Relaxed crystal structures

LaMoO4 (P21/c), relaxed in r2SCAN+U:
{"group": "P2_1/c", "cell": {"a": 7.524, "b": 5.514, "c": 7.96, "beta": 101.45}, "sites": [["La", "4e", 0.3387, 0.7721, 0.0939], ["Mo", "4e", 0.1735, 0.2571, 0.2949], ["O", "4e", 0.1832, 0.1743, 0.0599], ["O", "4e", 0.0488, 0.6178, 0.2101], ["O", "4e", 0.3764, 0.486, 0.3338], ["O", "4e", 0.3422, 0.0061, 0.3622]]}

La2Mo2O9 (Cmc21), relaxed in r2SCAN+U:
{"group": "Cmc2_1", "cell": {"a": 23.025, "b": 5.715, "c": 5.655}, "sites": [["La", "8b", 0.1957, 0.7597, 0.55], ["Mo", "8b", 0.0767, 0.2606, 0.5624], ["O", "4a", 0, 0.3055, 0.4449], ["O", "8b", 0.1478, 0.162, 0.4765], ["O", "8b", 0.2552, -0.0019, 0.791], ["O", "8b", 0.0626, 1.0803, 0.7999], ["O", "8b", 0.0952, 0.5283, 0.7033]]}

La2Mo2O9 (P-1), relaxed in r2SCAN+U:
{"group": "P-1", "cell": {"a": 7.034, "b": 7.247, "c": 7.32, "alpha": 71.26, "beta": 84.98, "gamma": 83.4}, "sites": [["La", "2i", 0.1228, 0.2644, 0.4098], ["La", "2i", 0.3491, 0.7407, 0.8448], ["Mo", "2i", 0.2167, 0.2727, 0.9386], ["Mo", "2i", 0.3443, 0.7956, 0.354], ["O", "2i", 0.0049, 0.2343, 0.0915], ["O", "2i", 0.1522, 0.6526, 0.3562], ["O", "2i", 0.1613, 0.4868, 0.7444], ["O", "2i", 0.1817, 0.9022, 0.5363], ["O", "2i", 0.2313, 0.0818, 0.8302], ["O", "2i", 0.3117, 0.4176, 0.0884], ["O", "2i", 0.3503, 0.0563, 0.2094], ["O", "2i", 0.4774, 0.2923, 0.4687], ["O", "2i", 0.4832, 0.7277, 0.1524]]}

LaMoO5 (P-1), relaxed in r2SCAN+U:
{"group": "P-1", "cell": {"a": 7.218, "b": 6.856, "c": 8.327, "alpha": 73.77, "beta": 84.54, "gamma": 81.64}, "sites": [["La", "2i", 0.1241, 0.2891, 0.3838], ["La", "2i", 0.3542, 0.7394, 0.8192], ["Mo", "2i", 0.2004, 0.2588, 0.9659], ["Mo", "2i", 0.3772, 0.7584, 0.3696], ["O", "2i", -0.0017, 0.2268, 0.1033], ["O", "2i", 0.1669, 0.6326, 0.4006], ["O", "2i", 0.1271, 0.4316, 0.7766], ["O", "2i", 0.1704, 0.87, 0.5661], ["O", "2i", 0.2099, 1.0352, 0.6315], ["O", "2i", 0.2944, 0.0125, 0.9536], ["O", "2i", 0.3185, 0.4051, 0.0713], ["O", "2i", 0.36, 0.0312, 0.2832], ["O", "2i", 0.4743, 0.3118, 0.4576], ["O", "2i", 0.5035, 0.6715, 0.2064]]}

LaMoO5 (P-1), relaxed in r2SCAN:
{"group": "P-1", "cell": {"a": 7.45, "b": 7.827, "c": 6.907, "alpha": 69.27, "beta": 82.86, "gamma": 77.94}, "sites": [["La", "2i", 0.1164, 0.2377, 0.4456], ["La", "2i", 0.3397, 0.7474, 0.8887], ["Mo", "2i", 0.2032, 0.2931, 0.9105], ["Mo", "2i", 0.3305, 0.8265, 0.3492], ["O", "2i", 0.0038, 0.2804, 0.0807], ["O", "2i", 0.1566, 0.7544, 0.2616], ["O", "2i", 0.1282, 0.4635, 0.6713], ["O", "2i", 0.1687, 0.8905, 0.5631], ["O", "2i", 0.2193, 0.0923, 0.8278], ["O", "2i", 0.3086, 0.4218, 0.0437], ["O", "2i", 0.324, 0.0691, 0.2069], ["O", "2i", 0.5359, 0.8119, 0.5513], ["O", "2i", 0.472, 0.6362, 0.5907], ["O", "2i", 0.5127, 0.7503, 0.1784]]}

LaMoO5 (P-1), relaxed in r2SCAN:
{"group": "P-1", "cell": {"a": 7.167, "b": 7.22, "c": 7.581, "alpha": 72.23, "beta": 82.27, "gamma": 84.42}, "sites": [["La", "2i", 0.1214, 0.271, 0.3998], ["La", "2i", 0.3548, 0.7151, 0.8514], ["Mo", "2i", 0.2309, 0.2209, 0.9758], ["Mo", "2i", 0.3521, 0.7923, 0.3676], ["O", "2i", 0.011, 0.225, 0.1105], ["O", "2i", 0.1788, 0.6239, 0.3897], ["O", "2i", 0.139, 0.4815, 0.7747], ["O", "2i", 0.1602, 0.3022, 0.7259], ["O", "2i", 0.1849, 0.9046, 0.5376], ["O", "2i", 0.2482, -0.0163, 0.9514], ["O", "2i", 0.3155, 0.4121, 0.0917], ["O", "2i", 0.359, 0.063, 0.2234], ["O", "2i", 0.4785, 0.2856, 0.4696], ["O", "2i", 0.4971, 0.7303, 0.1652]]}

La8Mo8O35 (P-1), relaxed in r2SCAN+U:
{"group": "P-1", "cell": {"a": 14.191, "b": 7.138, "c": 7.487, "alpha": 70, "beta": 84.35, "gamma": 81.08}, "sites": [["La", "2i", 0.3105, 0.2842, 0.3951], ["La", "2i", 0.4235, 0.7465, 0.8403], ["La", "2i", 0.1944, 0.7718, 0.5935], ["La", "2i", 0.0761, 0.2802, 0.1452], ["Mo", "2i", 0.3593, 0.2776, 0.9421], ["Mo", "2i", 0.4248, 0.7937, 0.3517], ["Mo", "2i", 0.137, 0.7519, 0.0451], ["Mo", "2i", 0.0817, 0.2559, 0.6469], ["O", "2i", 0.254, 0.2342, 0.0881], ["O", "2i", 0.3261, 0.6595, 0.3656], ["O", "2i", 0.3323, 0.5031, 0.7516], ["O", "2i", 0.3406, 0.9198, 0.5291], ["O", "2i", 0.3717, 0.0871, 0.8342], ["O", "2i", 0.4048, 0.4255, 0.0862], ["O", "2i", 0.4275, 0.06, 0.2061], ["O", "2i", 0.4886, 0.296, 0.4692], ["O", "2i", 0.4889, 0.719, 0.1562], ["O", "2i", 0.2437, 0.7993, 0.8928], ["O", "2i", 0.1863, 0.3611, 0.6467], ["O", "2i", 0.1783, 0.5281, 0.226], ["O", "2i", 0.1452, 0.1402, 0.4475], ["O", "2i", 0.1285, 0.9302, 0.1675], ["O", "2i", 0.1007, 0.6032, 0.8811], ["O", "2i", 0.0715, 0.9806, 0.7745], ["O", "2i", 0.0012, 0.2906, 0.8673], ["O", "1g", 0, 0.5, 0.5]]}
